Relaxed surfaces of MgCd3S4 (P-43m)

Miller indices refer to the conventional cell with roughly a = 5.9 Å. A slab's termination, or an adsorbate's site, needn't be the most stable one. Unless it was free, the lattice is the bulk crystal's, which may come from another functional.

A (310) slab (18 Cd, 6 Mg and 24 S atoms), relaxed in r2SCAN+rVV10 with the first 24 atoms held:
48
Lattice="5.7939 0 0 0 18.3218 0 0 0 28.1213" pbc="T T F"
S 4.384 16.441 11.746
Cd 2.897 2.748 11.77
S 4.384 7.378 11.795
Cd 2.897 11.909 11.77
S 1.41 13.766 12.638
Cd 0 0 12.687
S 1.41 4.556 12.735
Mg 0 9.161 12.687
S 4.384 1.881 13.627
Cd 2.897 6.413 13.603
S 4.384 10.944 13.578
Cd 2.897 15.574 13.603
Mg 0 3.664 14.519
S 1.41 8.269 14.47
Cd 0 12.825 14.519
S 1.41 17.381 14.568
Cd 2.897 0.916 15.435
S 4.384 5.448 15.41
Cd 2.897 10.077 15.435
S 4.384 14.706 15.459
S 1.41 2.773 16.302
Cd 0 7.329 16.351
S 1.41 11.885 16.4
Mg 0 16.49 16.351
S 4.108 0.164 8.029
Cd 5.707 16.811 8.319
S 1.518 15.287 9.045
Mg 5.31 1.731 9.421
S 4.143 3.716 9.78
S 4.189 13.029 9.848
Cd 2.807 17.283 9.941
Cd 5.784 11.344 10.114
S 1.364 0.912 10.743
S 1.596 9.872 10.925
Mg 5.763 14.613 10.858
Cd 5.4 5.282 11.19
Cd 2.53 4.807 16.916
S 4.593 0.129 17.216
Cd 2.851 13.805 17.268
S 4.342 9.239 17.355
Cd 2.892 17.077 18.004
Mg 5.702 11.114 18.18
S 1.224 6.319 18.346
S 1.204 15.48 18.253
Cd 2.388 8.404 18.66
S 4.513 13.046 19.094
Cd 2.815 11.631 19.819
S 1.116 10.051 20.071

A (310) slab (27 Cd, 9 Mg and 36 S atoms), relaxed in r2SCAN+rVV10 with the first 24 atoms held:
72
Lattice="5.7939 0 0 0 18.3218 0 0 0 33.6179" pbc="T T F"
Mg 0 3.664 14.519
S 1.41 8.269 14.47
Cd 0 12.825 14.519
S 1.41 17.381 14.568
Cd 2.897 0.916 15.435
S 4.384 5.448 15.41
Cd 2.897 10.077 15.435
S 4.384 14.706 15.459
S 1.41 2.773 16.302
Cd 0 7.329 16.351
S 1.41 11.885 16.4
Mg 0 16.49 16.351
S 4.384 18.273 17.243
Cd 2.897 4.58 17.267
S 4.384 9.21 17.291
Cd 2.897 13.741 17.267
S 1.41 15.598 18.134
Cd 0 1.832 18.183
S 1.41 6.388 18.232
Mg 0 10.993 18.183
S 4.384 3.713 19.124
Cd 2.897 8.245 19.099
S 4.384 12.776 19.075
Cd 2.897 17.406 19.099
S 4.076 0.23 8.061
Cd 5.662 16.863 8.361
S 1.487 15.343 9.066
Mg 5.287 1.789 9.449
S 4.186 3.821 9.782
S 4.173 13.046 9.876
Cd 2.766 17.341 9.964
Cd 5.763 11.355 10.135
S 1.325 0.966 10.784
S 1.593 9.85 10.854
Mg 5.746 14.634 10.882
Cd 5.397 5.402 11.242
S 4.28 7.52 11.644
Cd 2.837 2.863 11.677
S 4.375 16.498 11.737
Cd 2.891 11.844 11.769
Mg 0.051 9.068 12.625
S 1.404 13.745 12.637
Cd 5.767 0.047 12.758
S 1.414 4.619 12.771
Cd 2.995 6.536 13.542
S 4.314 1.932 13.575
S 4.434 10.918 13.565
Cd 2.892 15.557 13.592
S 1.351 10.06 20.018
Cd 5.792 14.671 20.029
S 1.472 0.927 20.073
Mg 0.053 5.409 20.055
S 4.389 7.248 20.902
Cd 2.87 11.882 20.868
Cd 2.94 2.878 21.012
S 4.371 16.55 20.954
Mg 5.79 0.053 21.821
S 1.273 4.492 21.92
S 1.407 13.681 21.912
Cd 5.748 9.088 21.952
Cd 2.503 6.535 22.362
S 4.59 1.976 22.768
S 4.305 11.041 22.82
Cd 2.838 15.631 22.753
Cd 2.872 0.574 23.471
Mg 5.67 12.909 23.663
S 1.18 17.304 23.717
S 1.267 8.072 23.855
Cd 2.371 10.197 24.151
S 4.485 14.84 24.582
Cd 2.776 13.43 25.292
S 1.086 11.836 25.549
